Relaxed surfaces of La2O2Se (P-3m1)

Miller indices refer to the conventional cell with roughly a = 4.1 Å, c = 7.2 Å. A slab's termination, or an adsorbate's site, needn't be the most stable one. Unless it was free, the lattice is the bulk crystal's, which may come from another functional.

A (01-11) slab (10 La, 10 O and 5 Se atoms), relaxed in r2SCAN:
25
Lattice="4.0931 0 0 -2.0465 7.9998 0 0 0 30.1959" pbc="T T F"
O 2.047 4.475 8.099
Se 0 0.013 8.58
La 0 5.538 8.622
La 2.047 2.367 9.009
O 0 3.399 9.78
O 0 6.096 10.97
La 2.047 7.185 11.723
Se 2.047 1.56 11.939
La 0 3.951 12.097
O 2.047 5.051 12.84
O 2.047 7.672 14.161
La 2.047 0.747 14.957
Se 0 3.141 15.098
La 2.047 5.536 15.239
O 0 6.61 16.035
O 2.047 1.232 17.356
La 0 2.332 18.099
Se 2.047 4.723 18.257
La 0 7.098 18.472
O 0 0.187 19.225
O 0 2.884 20.416
La 2.047 3.916 21.187
La 0 0.744 21.574
Se 0 6.27 21.616
O 2.047 1.808 22.097
